Relaxed crystal structures

LaFe2H7 (Pmma), relaxed in r2SCAN:
{"group": "Pmma", "cell": {"a": 4.553, "b": 4.63, "c": 7.603}, "sites": [["La", "2e", 0.25, 0, 0.2471], ["Fe", "2f", 0.25, 0.5, 0.5472], ["Fe", "2f", 0.25, 0.5, 0.9252], ["H", "2f", 0.25, 0.5, 0.345], ["H", "4g", 0, 0.2583, 0], ["H", "4h", 0, 0.2374, 0.5], ["H", "4k", 0.25, 0.2823, 0.7453]]}

LaFe2H7 (P6/mmm), no spin, relaxed in r2SCAN:
{"group": "P6/mmm", "cell": {"a": 4.356, "c": 4.645}, "sites": [["La", "1a", 0, 0, 0], ["Fe", "2d", "1/3", "2/3", 0.5], ["H", "6i", 0.5, 0, 0.2683], ["H", "1b", 0, 0, 0.5]]}

AcCoH6 (R-3m), relaxed in r2SCAN:
{"group": "R-3m", "cell": {"a": 4.683, "c": 11.707}, "sites": [["Ac", "3a", 0, 0, 0], ["Co", "3b", 0, 0, 0.5], ["H", "18h", 0.1572, 0.8428, 0.4294]]}

LaFeH5 (Immm), relaxed in PBE:
{"group": "Immm", "cell": {"a": 6.821, "b": 4.999, "c": 3.675}, "sites": [["Fe", "2a", 0, 0, 0], ["La", "2b", 0, 0.5, 0.5], ["H", "2c", 0.5, 0.5, 0], ["H", "8n", 0.1595, 0.2317, 0]]}

CaCoH5 (Immm), relaxed in PBE:
{"group": "Immm", "cell": {"a": 7.061, "b": 4.974, "c": 3.335}, "sites": [["Co", "2a", 0, 0, 0], ["Ca", "2b", 0, 0.5, 0.5], ["H", "2c", 0.5, 0.5, 0], ["H", "8n", 0.153, 0.2192, 0]]}

La2MnH7 (P3m1), relaxed in PBE:
{"group": "P3m1", "cell": {"a": 4.663, "c": 6.802}, "sites": [["Mn", "1a", 0, 0, 0], ["La", "1b", "1/3", "2/3", 0.221], ["La", "1c", "2/3", "1/3", 0.8031], ["H", "3d", 0.8325, 0.1675, 0.1349], ["H", "3d", 0.1707, 0.8293, 0.87], ["H", "1c", "2/3", "1/3", 0.4446]]}

La2MnH7 (R-3m), relaxed in PBE:
{"group": "R-3m", "cell": {"a": 4.788, "c": 22.005}, "sites": [["Mn", "3a", 0, 0, 0], ["La", "6c", 0, 0, 0.3947], ["H", "18h", 0.8349, 0.1651, 0.0419], ["H", "3b", 0, 0, 0.5]]}

La2MnH7 (R-3m), relaxed in r2SCAN:
{"group": "R-3m", "cell": {"a": 4.792, "c": 21.913}, "sites": [["Mn", "3a", 0, 0, 0], ["La", "6c", 0, 0, 0.3944], ["H", "18h", 0.8356, 0.1644, 0.0421], ["H", "3b", 0, 0, 0.5]]}
